Relaxed point defects in LiCaBr3 (P21/m)

Each is one defect in a periodic cell, named by the atoms that it adds and removes. Nearby atoms may have rearranged, and its site needn't be the most stable one. Unless it was free, the lattice is the bulk crystal's, which may come from another functional.

One Ca vacancy (Br36Ca11Li12), relaxed in r2SCAN+rVV10:
59
Lattice="6.1544 0 9.947 1.3271 0 -19.918 12.3088 12.7832 19.894" pbc="T T T"
Br 4.112 1.071 -13.166
Br 6.096 1.066 -9.689
Ca 4.67 3.141 -8.356
Li 7.945 1.067 -7.815
Br 7.049 3.204 -6.603
Br 3.757 1.071 -6.538
Li 8.255 5.276 -5.751
Li 5.457 3.877 -4.801
Br 10.49 3.587 -3.475
Br 7.067 5.284 -3.412
Br 3.654 3.184 -3.279
Br 10.346 7.464 -3.223
Ca 2.74 1.066 -1.603
Ca 9.274 5.345 -1.495
Br 5.133 1.065 -0.01
Br 11.792 5.374 0.005
Br 11.792 9.549 0.009
Br 8.478 3.206 0.081
Br 8.435 7.464 0.262
Ca 4.17 3.19 1.712
Ca 10.922 7.46 1.781
Br 2.879 1.069 3.124
Br 13.281 7.461 3.418
Br 13.203 11.716 3.352
Br 6.404 3.186 3.531
Br 9.974 5.265 3.492
Li 14.412 9.644 4.2
Li 7.584 1.065 4.277
Li 7.548 5.331 4.283
Li 11.612 11.034 5.153
Li 12.253 7.456 5.808
Li 5.458 3.214 5.927
Br 13.219 9.626 6.541
Br 16.64 11.336 6.465
Br 9.858 7.458 6.608
Br 6.543 1.066 6.685
Br 6.504 5.378 6.666
Ca 8.877 5.35 8.303
Ca 15.429 9.586 8.454
Br 11.26 5.34 9.946
Br 11.258 9.58 9.947
Br 7.905 3.222 10.016
Br 7.885 7.458 10.004
Br 14.636 11.725 10.029
Ca 16.979 11.778 11.544
Ca 10.284 7.46 11.653
Br 9.259 5.346 13.268
Br 12.57 7.457 13.446
Br 16.128 9.652 13.441
Br 12.559 11.73 13.476
Li 13.701 9.585 14.228
Li 11.397 7.459 15.823
Li 11.61 11.702 15.872
Br 12.659 9.538 16.612
Br 15.963 11.734 16.616
Ca 15.031 9.566 18.251
Br 14.058 11.695 19.964
Ca 16.476 11.727 21.609
Br 15.416 9.57 23.221
